Relaxed point defects in SnCa3Se4 (Cmmm)

Each is one defect in a periodic cell, named by the atoms that it adds and removes. Nearby atoms may have rearranged, and its site needn't be the most stable one. Unless it was free, the lattice is the bulk crystal's, which may come from another functional.

One Se vacancy (Ca18Se23Sn6, charge +2), relaxed in r2SCAN:
47
Lattice="-5.98 4.2339 -8.4355 5.98 4.2339 -8.4355 0 -8.4678 -8.4355" pbc="T T T"
Sn 0.002 -0.008 -25.259
Sn 0.003 -0.09 -21.086
Ca 0.006 4.465 -20.843
Se 0.005 -2.051 -19.149
Ca -3.008 -2.13 -19.003
Ca 3.018 -2.131 -19.007
Se 0.004 2.172 -18.992
Se 0.002 6.494 -18.748
Sn 0.008 0.079 -16.862
Se -3.057 -0.066 -16.84
Se 3.065 -0.069 -16.842
Ca 0.003 4.201 -16.822
Ca -2.834 -2.156 -14.765
Se 0.005 -2.166 -14.8
Ca 2.846 -2.16 -14.76
Ca -3.009 2.098 -14.772
Se 0.004 2.115 -14.782
Ca 3.019 2.097 -14.77
Se 0.005 6.296 -14.768
Ca 0.003 -4.26 -12.669
Se 2.981 -4.25 -12.667
Se -2.974 -4.246 -12.67
Se 3.085 -0.051 -12.687
Se -3.071 -0.046 -12.684
Se -2.968 4.21 -12.657
Ca 0.003 4.209 -12.698
Se 2.975 4.209 -12.657
Sn 0.004 0.034 -12.649
Se 0.004 -6.331 -10.554
Ca -3.003 -2.126 -10.555
Se 0.003 -2.121 -10.621
Ca 3.011 -2.128 -10.553
Se 0.002 2.149 -10.553
Ca -2.949 2.12 -10.529
Ca 2.956 2.118 -10.531
Ca 0.007 -4.096 -8.61
Se -3.007 -0.018 -8.453
Se 3.014 -0.017 -8.456
Ca 0.002 4.23 -8.474
Sn 0.004 -0.007 -8.445
Se -2.963 4.229 -8.44
Se 2.972 4.229 -8.438
Se 0.006 2.147 -6.351
Se 0.005 -2.267 -6.318
Ca -2.987 2.085 -6.336
Ca 2.995 2.082 -6.336
Sn 0.005 0.081 -4.28

One Se vacancy (Ca18Se23Sn6, charge -2, atomic moments summing to 0.9 μB), loosely relaxed in r2SCAN:
47
Lattice="-5.98 4.2339 -8.4355 5.98 4.2339 -8.4355 0 -8.4678 -8.4355" pbc="T T T"
Sn -0.008 -0.032 -21.326
Se 0.004 6.235 -19.073
Ca -3.009 -2.21 -18.969
Ca 3.019 -2.208 -18.972
Se 0.005 2.162 -19.01
Se 0.005 -2.28 -18.878
Sn 0.004 -0.048 -17.042
Se -2.992 -0.026 -16.924
Se 3.008 -0.031 -16.923
Ca 0.003 4.274 -16.91
Ca -2.861 -2.201 -14.83
Se 0.004 -2.185 -14.784
Ca 2.868 -2.205 -14.825
Ca -2.985 2.076 -14.804
Ca 2.994 2.076 -14.805
Se 0.006 2.156 -14.798
Se 0.004 6.212 -14.75
Se -2.947 -4.276 -12.689
Ca 0 -4.312 -12.708
Se 2.948 -4.282 -12.686
Se -3.007 -0.053 -12.717
Se 3.014 -0.055 -12.718
Sn 0.007 0.013 -12.716
Se -2.963 4.182 -12.685
Ca 0.004 4.227 -12.652
Se 2.973 4.183 -12.686
Se 0.005 -6.334 -10.654
Ca -3.008 -2.158 -10.615
Se 0.005 -2.162 -10.644
Ca 3.017 -2.157 -10.614
Se 0.007 2.092 -10.587
Ca -3.029 2.113 -10.543
Ca 3.041 2.112 -10.543
Ca 0.008 -4.21 -8.611
Se -3.006 -0.054 -8.478
Se 3.013 -0.056 -8.48
Se -2.919 4.175 -8.453
Se 2.93 4.175 -8.452
Sn 0.005 -0.013 -8.437
Ca 0.004 4.139 -8.44
Sn 0.005 -6.624 -6.659
Se 0.004 -2.229 -6.418
Ca -3.034 2.11 -6.381
Se 0.006 2.077 -6.356
Ca 3.044 2.105 -6.383
Ca 0.005 -4.25 -4.264
Sn 0.003 -0.018 -4.107

One Se vacancy (Ca18Se23Sn6, charge +1, atomic moments summing to 0.4 μB), loosely relaxed in r2SCAN:
47
Lattice="-5.98 4.2339 -8.4355 5.98 4.2339 -8.4355 0 -8.4678 -8.4355" pbc="T T T"
Sn 0.003 0.115 -25.155
Sn 0.004 0.028 -21.204
Ca 0.005 4.356 -20.945
Se 0.004 -2.075 -19.083
Ca -2.991 -2.131 -18.998
Ca 3 -2.131 -19.002
Se 0.005 2.161 -18.985
Se 0.001 6.415 -18.867
Se -3.041 -0.052 -16.85
Se 3.047 -0.054 -16.852
Sn 0.007 0.038 -16.895
Ca 0.003 4.231 -16.852
Ca -2.894 -2.156 -14.768
Se 0.009 -2.171 -14.777
Ca 2.908 -2.156 -14.763
Ca -2.998 2.099 -14.771
Se 0.002 2.146 -14.772
Ca 3.004 2.1 -14.769
Se 0.005 6.328 -14.767
Ca 0.005 -4.258 -12.667
Se 2.98 -4.251 -12.664
Se -2.968 -4.25 -12.667
Se -3.047 -0.046 -12.683
Sn 0.005 0.028 -12.655
Se 3.056 -0.044 -12.68
Se -2.964 4.213 -12.659
Ca 0.003 4.233 -12.675
Se 2.97 4.213 -12.659
Se 0.004 -6.336 -10.553
Se 0.003 -2.152 -10.581
Ca -2.997 -2.132 -10.552
Ca 3.005 -2.133 -10.55
Se 0.003 2.151 -10.55
Ca -2.978 2.117 -10.535
Ca 2.985 2.116 -10.537
Ca 0.006 -4.177 -8.542
Ca 0.004 4.244 -8.467
Se -3.008 -0.018 -8.448
Sn 0.004 -0.003 -8.436
Se 3.015 -0.018 -8.45
Se -2.963 4.225 -8.441
Se 2.976 4.228 -8.438
Se 0.002 -2.25 -6.329
Ca -2.978 2.095 -6.337
Se 0.005 2.15 -6.349
Ca 2.988 2.093 -6.337
Sn 0.004 0.029 -4.224

One Se vacancy (Ca18Se23Sn6, charge -1, atomic moments summing to 1.5 μB), relaxed in r2SCAN:
47
Lattice="-5.98 4.2339 -8.4355 5.98 4.2339 -8.4355 0 -8.4678 -8.4355" pbc="T T T"
Sn 0.009 1.585 -23.689
Sn -0.009 -0.122 -21.223
Se 0.004 6.236 -19.077
Ca -3.032 -2.202 -18.973
Ca 3.04 -2.203 -18.979
Se 0.003 -2.15 -19.035
Se 0.003 2.127 -19.013
Sn 0.001 0.016 -16.961
Se -3.011 -0.034 -16.904
Se 3.02 -0.035 -16.908
Ca 0.005 4.281 -16.909
Ca -2.839 -2.19 -14.822
Se 0.006 -2.187 -14.779
Ca 2.852 -2.191 -14.826
Ca -2.996 2.083 -14.796
Se 0.004 2.143 -14.816
Ca 3.004 2.085 -14.797
Se 0.002 6.235 -14.725
Se -2.969 -4.283 -12.673
Ca 0.001 -4.316 -12.693
Se 2.981 -4.286 -12.673
Se -3.012 -0.06 -12.717
Se 3.024 -0.063 -12.717
Ca -5.972 -0.026 -12.692
Sn 0.008 0.008 -12.692
Se -2.964 4.189 -12.686
Ca 0.004 4.202 -12.676
Se 2.971 4.19 -12.688
Se 0.005 -6.335 -10.617
Se 0.004 -2.161 -10.633
Ca -3 -2.147 -10.601
Ca 3.007 -2.149 -10.598
Se 0.005 2.107 -10.582
Ca -3.03 2.115 -10.546
Ca 3.04 2.12 -10.549
Ca 0.005 -4.194 -8.6
Se -3.01 -0.045 -8.475
Se 3.018 -0.046 -8.478
Se -2.9 4.195 -8.461
Ca 0.006 4.189 -8.477
Se 2.913 4.196 -8.461
Sn 0.003 0.007 -8.433
Se 0.004 -2.253 -6.401
Ca -3.016 2.11 -6.385
Se 0.007 2.111 -6.374
Ca 3.023 2.107 -6.388
Sn 0.003 -0.038 -4.108

One Se vacancy (Ca18Se23Sn6, charge -3, atomic moments summing to 0.4 μB), loosely relaxed in r2SCAN:
47
Lattice="-5.98 4.2339 -8.4355 5.98 4.2339 -8.4355 0 -8.4678 -8.4355" pbc="T T T"
Sn 0.003 0.081 -21.39
Se 0.004 6.218 -19.09
Ca -3.006 -2.205 -18.961
Ca 3.017 -2.205 -18.963
Se 0.004 2.164 -19.006
Se 0.005 -2.289 -18.88
Sn 0.001 -0.075 -17.047
Se -2.976 0.003 -16.95
Se 2.985 0.001 -16.95
Ca 0.003 4.275 -16.915
Ca -2.915 -2.215 -14.829
Se 0.004 -2.204 -14.786
Ca 2.926 -2.215 -14.825
Ca -2.984 2.068 -14.808
Ca 2.99 2.07 -14.809
Se 0.004 2.159 -14.796
Se 0.004 6.213 -14.773
Se -2.897 -4.306 -12.664
Ca 0.004 -4.318 -12.695
Se 2.904 -4.307 -12.663
Se -2.99 -0.023 -12.694
Sn 0.007 -0.015 -12.719
Se 2.996 -0.021 -12.692
Se -2.964 4.184 -12.693
Ca 0.004 4.244 -12.661
Se 2.973 4.187 -12.692
Se 0.006 -6.358 -10.631
Ca -3.004 -2.163 -10.626
Se 0.004 -2.175 -10.618
Ca 3.013 -2.165 -10.625
Ca -3.026 2.108 -10.552
Se 0.007 2.09 -10.604
Ca 3.037 2.109 -10.55
Ca 0.005 -4.265 -8.56
Se -3.006 -0.054 -8.476
Se 3.013 -0.056 -8.477
Se -2.898 4.149 -8.476
Se 2.907 4.151 -8.473
Sn 0.006 -0.024 -8.437
Ca 0.004 4.135 -8.442
Sn 0.007 -6.512 -6.56
Se 0.003 -2.213 -6.42
Ca -3.044 2.125 -6.382
Se 0.007 2.066 -6.354
Ca 3.053 2.122 -6.381
Ca 0.002 -4.296 -4.302
Sn 0.004 -0.019 -4.102

One Ca vacancy (Ca17Se24Sn6, charge -2), relaxed in r2SCAN:
47
Lattice="-5.98 4.2339 -8.4355 5.98 4.2339 -8.4355 0 -8.4678 -8.4355" pbc="T T T"
Sn 0.002 -0.072 -21.029
Ca 2.972 -2.154 -18.951
Se 0.001 -2.09 -19.041
Se 0.002 2.161 -18.987
Ca -2.969 -2.155 -18.95
Se -0.001 6.249 -18.941
Se -3.008 0.009 -16.879
Se 3.013 0.008 -16.88
Ca 0.001 4.221 -16.864
Sn 0 -0.136 -16.837
Ca -2.971 -2.153 -14.803
Ca 2.976 -2.152 -14.8
Se 0.003 -2.135 -14.763
Ca -2.994 2.114 -14.756
Ca 2.995 2.114 -14.756
Se 0.002 2.169 -14.749
Se 0.001 6.278 -14.746
Ca 0.002 -4.224 -12.715
Se -3.017 -0.001 -12.658
Sn 0.002 -0.001 -12.658
Se 3.022 -0.001 -12.659
Se -2.958 4.243 -12.672
Se 2.96 4.244 -12.671
Se -2.957 -4.246 -12.644
Se 2.961 -4.246 -12.642
Ca 0 4.222 -12.598
Se 0.002 -6.28 -10.568
Se 0.001 -2.171 -10.564
Ca -2.993 -2.115 -10.56
Ca 2.996 -2.116 -10.559
Se 0 2.131 -10.552
Ca -2.973 2.149 -10.515
Ca 2.974 2.149 -10.514
Sn 0.001 0.132 -8.479
Ca 0.003 -4.223 -8.449
Se -3.008 -0.011 -8.434
Se 3.012 -0.011 -8.437
Sn -5.977 4.233 -8.439
Se -2.995 4.23 -8.442
Se 2.999 4.235 -8.438
Se 0.003 -6.252 -6.374
Ca -2.97 2.152 -6.364
Ca 2.973 2.151 -6.364
Se 0 -2.164 -6.328
Se 0.002 2.089 -6.273
Sn 0 0.07 -4.286
Ca 0.002 -4.235 -4.222

One Sn vacancy (Ca18Se24Sn5, charge -2), relaxed in r2SCAN:
47
Lattice="-5.98 4.2339 -8.4355 5.98 4.2339 -8.4355 0 -8.4678 -8.4355" pbc="T T T"
Sn -0.001 -0.006 -21.24
Ca -3.023 -2.16 -18.95
Ca 3.028 -2.16 -18.953
Se 0.002 -2.144 -18.978
Se 0.002 6.29 -19.024
Se 0.002 2.181 -18.949
Se -3.011 0.011 -16.881
Sn -0.001 -0.014 -16.912
Se 3.017 0.009 -16.882
Ca 0.002 4.319 -16.871
Ca -3.031 -2.16 -14.804
Ca 3.035 -2.16 -14.803
Se 0 -2.143 -14.759
Ca -2.995 2.115 -14.761
Ca 2.998 2.116 -14.76
Se 0.002 2.17 -14.769
Se 0.001 6.29 -14.716
Ca 0.001 -4.255 -12.67
Se -2.966 -4.235 -12.656
Se 2.97 -4.234 -12.655
Se -2.997 -0.001 -12.661
Sn 0.003 0.001 -12.659
Se 3.002 0.001 -12.66
Se -2.966 4.232 -12.663
Se 2.97 4.235 -12.663
Ca 0.002 4.254 -12.648
Se 0.003 -6.29 -10.602
Ca -2.995 -2.116 -10.56
Ca 2.999 -2.116 -10.559
Se 0.005 2.141 -10.561
Se 0.002 -2.172 -10.548
Ca -3.029 2.157 -10.517
Ca 3.036 2.158 -10.517
Ca 0.004 -4.321 -8.444
Se -3.012 -0.011 -8.438
Sn 0.002 0.012 -8.406
Se 3.015 -0.011 -8.44
Se -2.913 4.231 -8.442
Ca 0.001 4.233 -8.443
Se 2.917 4.234 -8.441
Se 0.001 -2.182 -6.372
Ca -3.024 2.158 -6.366
Ca 3.028 2.157 -6.366
Se 0.002 -6.293 -6.294
Se 0.003 2.144 -6.34
Ca 0.002 -4.234 -4.225
Sn 0.002 0.009 -4.076

One interstitial Se atom (Ca18Se25Sn6, charge -2), loosely relaxed in r2SCAN:
49
Lattice="-5.98 4.2339 -8.4355 5.98 4.2339 -8.4355 0 -8.4678 -8.4355" pbc="T T T"
Sn 0.093 -0.003 -21.059
Ca 2.931 -2.114 -19.17
Se -0.069 2.226 -18.984
Se -0.006 6.269 -19.009
Se 0.062 -2.261 -18.881
Ca -2.872 -2.175 -18.948
Se 2.658 0.65 -16.95
Se -2.877 -4.23 -16.855
Se -3.085 -0.021 -16.886
Sn 0.067 0.137 -16.896
Ca 0.006 4.282 -16.856
Sn 5.704 -4.01 -16.835
Se 4.208 -1.866 -16.844
Se 0.066 -2.185 -14.77
Ca -2.885 -2.127 -14.784
Ca -3.015 2.084 -14.795
Se -0.048 2.208 -14.731
Ca 2.967 2.229 -14.733
Se 0.007 6.266 -14.669
Ca 2.946 -2.237 -14.537
Se -5.706 -2.206 -14.404
Ca 0.065 -4.267 -12.718
Se -2.858 -4.207 -12.676
Sn -0.01 0.02 -12.684
Se 3.011 -0.012 -12.673
Se -2.984 0.08 -12.694
Se 3.054 -4.316 -12.6
Se -2.925 4.154 -12.637
Ca 0.017 4.219 -12.607
Se 2.975 4.222 -12.644
Se 0.277 -6.403 -10.881
Ca -3.032 -1.948 -10.663
Se -0.01 -2.155 -10.638
Ca 3 2.01 -10.564
Se -0.011 2.09 -10.572
Ca 2.98 -2.152 -10.543
Ca -3.013 2.159 -10.51
Ca 0.051 -4.157 -8.538
Se 3.012 -0.116 -8.438
Sn -0.006 -0.01 -8.427
Se -3.007 0.129 -8.438
Se 2.832 3.733 -8.379
Ca 0.029 4.163 -8.411
Se -0.023 -2.232 -6.403
Ca 3.011 1.966 -6.256
Se -0.009 2.069 -6.331
Ca -3.005 2.161 -6.347
Ca 0.004 -4.214 -4.223
Sn 0.074 -0.02 -4.207

One interstitial Se atom (Ca18Se25Sn6, charge -1, atomic moments summing to 0.6 μB), relaxed in r2SCAN:
49
Lattice="-5.98 4.2339 -8.4355 5.98 4.2339 -8.4355 0 -8.4678 -8.4355" pbc="T T T"
Sn 0.097 0.003 -21.072
Ca 2.956 -2.2 -19.223
Se -0.025 2.199 -18.99
Se -0.001 6.322 -18.958
Ca -2.906 -2.207 -18.944
Se 0.06 -2.244 -18.922
Se 2.69 0.697 -16.984
Se -2.933 -4.239 -16.858
Se -3.015 -0.031 -16.88
Sn 0.029 0.047 -16.901
Ca 0.026 4.252 -16.867
Sn 5.71 -4.028 -16.844
Se 3.925 -1.592 -16.799
Se 0.06 -2.196 -14.752
Ca -2.904 -2.137 -14.779
Ca -2.986 2.101 -14.799
Se -0.014 2.179 -14.747
Ca 3.007 2.202 -14.702
Se 0.011 6.307 -14.742
Se -5.763 -2.158 -14.482
Ca 2.943 -2.319 -14.43
Ca 0.041 -4.284 -12.68
Se -2.892 -4.229 -12.681
Sn 0.016 0.033 -12.672
Se 3.027 -0.024 -12.659
Se -2.984 0.087 -12.714
Ca 0.007 4.223 -12.652
Se 2.969 4.193 -12.682
Ca -5.969 0.036 -12.633
Se -2.936 4.166 -12.646
Se 3.025 -4.377 -12.546
Se 0.185 -6.416 -10.776
Ca -2.968 -1.942 -10.728
Se 0.019 -2.176 -10.602
Ca 2.996 2.017 -10.554
Se -0.004 2.116 -10.573
Ca 3.004 -2.155 -10.524
Ca -2.996 2.154 -10.518
Ca 0.124 -4.223 -8.484
Se -2.989 0.091 -8.455
Se 3.033 -0.094 -8.442
Sn 0 -0.027 -8.437
Se 2.871 3.829 -8.396
Ca 0.013 4.184 -8.418
Se 0.004 -2.222 -6.388
Ca -2.991 2.144 -6.371
Ca 3.008 1.982 -6.281
Se 0.002 2.09 -6.33
Sn 0.085 -0.015 -4.218

One interstitial Ca atom (Ca19Se24Sn6, charge +2), loosely relaxed in r2SCAN:
49
Lattice="-5.98 4.2339 -8.4355 5.98 4.2339 -8.4355 0 -8.4678 -8.4355" pbc="T T T"
Sn 0.077 -0.039 -21.231
Ca -3.028 -2.167 -19.006
Se -0.029 -2.133 -18.978
Se -0.065 2.153 -19.011
Ca 3.012 -2.113 -18.935
Sn -0.331 0.027 -17.376
Se -2.96 -4.229 -16.874
Se -2.998 0.017 -16.934
Ca 0.016 4.312 -16.911
Se 3.102 -0.01 -16.779
Ca 3.229 -2.401 -14.774
Ca -2.903 -2.171 -14.751
Se -5.846 -2.085 -14.769
Ca 1.108 -0.004 -14.764
Ca -2.904 2.171 -14.781
Ca 3.224 2.397 -14.758
Se 0.008 2.451 -14.786
Se 0.016 6.358 -14.774
Se 0.007 -2.456 -14.748
Se 3.105 0.006 -12.755
Se -2.957 4.227 -12.657
Ca 0.012 4.296 -12.659
Ca 0.015 -4.313 -12.619
Se 2.99 -4.291 -12.623
Se -2.965 -4.238 -12.606
Se -2.998 -0.018 -12.593
Se 2.978 4.303 -12.611
Sn -0.331 -0.029 -12.155
Ca 2.934 -2.071 -10.63
Se -0.025 2.133 -10.555
Ca 3.01 2.109 -10.598
Se 0.003 -6.314 -10.508
Ca -3.046 -2.165 -10.466
Se -0.067 -2.154 -10.518
Ca -3.029 2.167 -10.523
Se 3.015 0.001 -8.491
Se -2.99 0.055 -8.471
Sn -5.927 4.2 -8.485
Se 2.975 4.161 -8.485
Ca 0.019 -4.249 -8.408
Ca 0.009 4.17 -8.438
Sn 0.078 0.036 -8.3
Se 0.128 -2.147 -6.325
Ca -2.978 2.149 -6.32
Se 0.017 2.108 -6.321
Ca 3.003 2.082 -6.34
Ca 0.019 -4.218 -4.25
Sn 0.053 0.033 -4.173
Se 0 -2.154 -2.148

One interstitial Ca atom (Ca19Se24Sn6, charge +1, atomic moments summing to 0.5 μB), relaxed in r2SCAN:
49
Lattice="-5.98 4.2339 -8.4355 5.98 4.2339 -8.4355 0 -8.4678 -8.4355" pbc="T T T"
Sn 0.065 -0.036 -21.217
Ca -3.003 -2.16 -18.999
Se -0.001 -2.092 -18.958
Se -0.024 2.146 -19.003
Ca 3.016 -2.105 -18.937
Sn -0.232 0.042 -17.291
Ca 0.006 4.344 -16.956
Se -2.984 -0.003 -16.922
Se 2.999 -0.006 -16.716
Ca 3.17 -2.352 -14.779
Ca -2.9 -2.174 -14.765
Se -5.878 -2.127 -14.763
Ca -2.916 2.174 -14.812
Ca 3.175 2.362 -14.79
Se 0.009 2.512 -14.844
Se 0.028 6.373 -14.788
Se 0.022 -2.48 -14.749
Ca 0.92 0.022 -14.45
Se 3.014 -4.308 -12.651
Se -3.109 -0.014 -12.73
Se 3.13 0.005 -12.729
Se -2.94 4.24 -12.676
Ca 0.035 4.34 -12.687
Ca 0.031 -4.371 -12.646
Se -2.951 -4.243 -12.612
Se 3.011 4.316 -12.644
Sn -0.506 -0.047 -11.782
Ca 2.942 -2.112 -10.623
Se -5.949 2.091 -10.619
Ca -2.959 2.149 -10.565
Ca 3.016 2.135 -10.615
Se 0.07 2.386 -10.566
Se 0.008 -6.358 -10.516
Se 0.021 -2.448 -10.483
Ca -2.98 -2.15 -10.482
Se 3.011 0.008 -8.52
Se -3 0.067 -8.47
Sn -5.924 4.204 -8.492
Se -2.946 4.232 -8.459
Se 3.019 4.185 -8.483
Ca -0.005 -4.316 -8.369
Sn 0.028 0.027 -8.419
Ca 0.031 4.209 -8.439
Se 0.092 -2.117 -6.372
Se 0.029 2.073 -6.382
Ca 3.016 2.078 -6.373
Ca -2.964 2.157 -6.338
Ca 0.006 -4.216 -4.274
Sn 0.056 0.012 -4.218

One interstitial Sn atom (Ca18Se24Sn7, charge +4), loosely relaxed in r2SCAN:
49
Lattice="-5.98 4.2339 -8.4355 5.98 4.2339 -8.4355 0 -8.4678 -8.4355" pbc="T T T"
Sn 0.075 -0.073 -21.258
Ca -3.038 -2.186 -19.001
Se -0.073 2.112 -19.011
Se -0.016 -2.102 -18.928
Ca 3.013 -2.129 -18.945
Sn -0.371 0.022 -17.383
Ca 0.032 4.32 -16.973
Se -2.933 -4.209 -16.858
Se -2.985 0.019 -16.911
Se 2.988 -0.01 -16.661
Ca 3.231 -2.433 -14.763
Se -5.862 -2.106 -14.771
Sn 0.994 0.003 -14.779
Ca -2.933 2.189 -14.779
Se 0.114 2.395 -14.772
Ca 3.241 2.436 -14.768
Se 0.022 6.275 -14.77
Se 0.072 -2.38 -14.748
Ca -2.94 -2.177 -14.747
Se 2.98 0.003 -12.889
Se -2.924 4.216 -12.661
Ca 0.036 -4.33 -12.567
Se 3.006 -4.291 -12.599
Se -2.945 -4.214 -12.596
Se -2.992 -0.01 -12.616
Ca 0.033 4.308 -12.603
Se 2.99 4.304 -12.605
Sn -0.368 -0.027 -12.149
Ca 2.909 -2.089 -10.621
Se -0.016 2.103 -10.588
Ca 3.007 2.127 -10.592
Se 5.953 2.067 -10.64
Se -0.014 -6.309 -10.455
Ca -3.065 -2.143 -10.478
Se -0.072 -2.127 -10.52
Ca -3.044 2.188 -10.522
Se 3.038 -0.016 -8.51
Se -2.983 0.058 -8.497
Sn -5.93 4.179 -8.482
Ca 0.031 4.157 -8.472
Se 2.994 4.168 -8.489
Ca 0.009 -4.249 -8.372
Sn 0.079 0.062 -8.282
Se 0.129 -2.141 -6.324
Ca 3.016 2.072 -6.337
Ca -2.965 2.156 -6.325
Se 0.031 2.179 -6.324
Ca 0.006 -4.222 -4.288
Sn 0.049 0.043 -4.176

One interstitial Sn atom (Ca18Se24Sn7, charge +2), relaxed in r2SCAN:
49
Lattice="-5.98 4.2339 -8.4355 5.98 4.2339 -8.4355 0 -8.4678 -8.4355" pbc="T T T"
Sn 0.063 -0.021 -21.244
Ca -3.023 -2.16 -19.003
Ca 3.026 -2.13 -18.958
Se 0.001 2.143 -18.984
Se -0.02 -2.128 -18.947
Sn -0.298 0.019 -17.359
Se -2.969 0.021 -16.914
Se 3.144 -0.025 -16.876
Ca 0.023 4.343 -16.919
Se -0.067 -2.522 -14.755
Ca 3.149 -2.279 -14.773
Ca -2.946 -2.203 -14.759
Se -5.884 -2.081 -14.759
Ca -2.949 2.2 -14.775
Ca 3.15 2.277 -14.763
Se -0.076 2.52 -14.783
Se 0.022 6.371 -14.767
Sn 0.935 0.001 -14.749
Ca -5.952 0.019 -12.673
Se 3.146 0.02 -12.655
Se -2.963 -4.253 -12.619
Ca 0.022 -4.338 -12.614
Se 2.997 -4.261 -12.629
Se -2.973 -0.023 -12.611
Se -2.969 4.241 -12.644
Ca 0.006 4.328 -12.645
Se 2.97 4.273 -12.632
Sn -0.309 -0.023 -12.156
Ca 2.981 -2.067 -10.608
Se -5.963 2.093 -10.584
Se -0.016 2.125 -10.583
Ca 3.027 2.126 -10.579
Se 0.018 -6.323 -10.516
Ca -2.999 -2.172 -10.485
Se 0.001 -2.149 -10.548
Ca -3.024 2.161 -10.524
Se -2.981 0.025 -8.468
Se 3.016 0.017 -8.477
Ca 0.002 4.142 -8.457
Sn -5.941 4.209 -8.475
Se 2.967 4.189 -8.467
Ca 0.031 -4.255 -8.422
Se -2.972 4.223 -8.45
Sn 0.069 0.021 -8.283
Se 0.096 -2.161 -6.335
Ca -2.972 2.126 -6.326
Se 0.021 2.098 -6.332
Ca 3.01 2.106 -6.335
Sn 0.04 0.025 -4.189

One interstitial Sn atom (Ca18Se24Sn7, charge +3, atomic moments summing to 0.7 μB), loosely relaxed in r2SCAN:
49
Lattice="-5.98 4.2339 -8.4355 5.98 4.2339 -8.4355 0 -8.4678 -8.4355" pbc="T T T"
Sn 0.071 -0.045 -21.253
Ca -3.031 -2.171 -19
Se -0.036 2.133 -18.997
Se -0.017 -2.119 -18.932
Ca 3.022 -2.128 -18.945
Sn -0.342 0.024 -17.382
Se -2.948 -4.229 -16.871
Se -2.98 0.021 -16.91
Ca 0.032 4.339 -16.949
Se 3.061 -0.012 -16.76
Ca 3.186 -2.357 -14.768
Se -5.875 -2.096 -14.766
Sn 0.937 0.002 -14.768
Ca -2.935 2.196 -14.778
Ca 3.191 2.358 -14.762
Se 0.023 2.476 -14.78
Se 0.024 6.329 -14.769
Se 0.006 -2.472 -14.748
Ca -2.942 -2.193 -14.75
Se 3.06 0.01 -12.777
Se -2.942 4.23 -12.653
Ca 0.033 -4.345 -12.588
Se 3.005 -4.277 -12.616
Se -2.949 -4.237 -12.606
Se -2.983 -0.017 -12.615
Ca 0.026 4.324 -12.625
Se 2.985 4.29 -12.617
Sn -0.34 -0.027 -12.151
Ca 2.944 -2.077 -10.619
Se -0.015 2.117 -10.591
Ca 3.019 2.126 -10.589
Se 0.002 -6.315 -10.479
Ca -3.034 -2.159 -10.479
Se -0.036 -2.143 -10.539
Ca -3.034 2.172 -10.524
Se -2.976 0.042 -8.48
Se 3.032 0 -8.493
Ca 0.021 4.142 -8.463
Sn -5.941 4.196 -8.477
Se 2.982 4.178 -8.478
Ca 0.012 -4.252 -8.393
Sn 0.076 0.042 -8.285
Se 0.112 -2.145 -6.328
Ca -2.967 2.138 -6.323
Se 0.027 2.129 -6.329
Ca 3.016 2.092 -6.339
Ca 0.011 -4.219 -4.267
Sn 0.041 0.032 -4.181
Se -0.004 -2.155 -2.181

One interstitial Sn atom (Ca18Se24Sn7, charge +1, atomic moments summing to 0.6 μB), loosely relaxed in r2SCAN:
49
Lattice="-5.98 4.2339 -8.4355 5.98 4.2339 -8.4355 0 -8.4678 -8.4355" pbc="T T T"
Sn 0.037 -0.014 -21.193
Ca -2.978 -2.117 -19.004
Se 0.019 -2.094 -18.958
Ca 3.032 -2.131 -19.007
Se 0.044 2.136 -18.99
Sn -0.024 0.024 -17.132
Ca 0.026 4.345 -16.971
Se -2.942 -0.012 -16.887
Se 3.083 -0.028 -16.918
Se -0.052 -2.5 -14.751
Ca -2.958 -2.185 -14.791
Ca 3.061 -2.205 -14.816
Se -5.935 -2.103 -14.767
Ca -2.964 2.185 -14.822
Ca 3.051 2.206 -14.846
Se -0.085 2.544 -14.835
Se 0.034 6.385 -14.809
Sn 0.773 0.03 -14.121
Ca 0.037 -4.394 -12.658
Se -2.944 -4.265 -12.669
Se 3.016 -4.263 -12.69
Ca -5.958 0.006 -12.687
Se -3.09 0 -12.741
Se -2.963 4.262 -12.677
Se 2.994 4.257 -12.703
Ca 0.02 4.385 -12.695
Se 3.169 -0.004 -12.602
Sn -0.564 -0.036 -11.684
Se 0.032 -6.37 -10.554
Ca 3.03 -2.159 -10.569
Ca -3.004 2.186 -10.563
Ca 3.024 2.161 -10.594
Se 0.058 2.369 -10.613
Se 0.104 -2.424 -10.538
Ca -2.968 -2.195 -10.539
Se -2.983 0.023 -8.503
Se 3.013 0.022 -8.502
Sn -5.952 4.232 -8.474
Se -2.959 4.232 -8.474
Ca 0.022 4.211 -8.472
Se 2.999 4.221 -8.482
Ca 0.04 -4.32 -8.415
Sn 0.064 -0.014 -8.313
Se 0.035 -2.143 -6.387
Ca -2.965 2.122 -6.37
Se 0.035 2.076 -6.408
Ca 3.032 2.116 -6.377
Sn 0.028 0.012 -4.22
Se 0.022 -2.122 -2.18
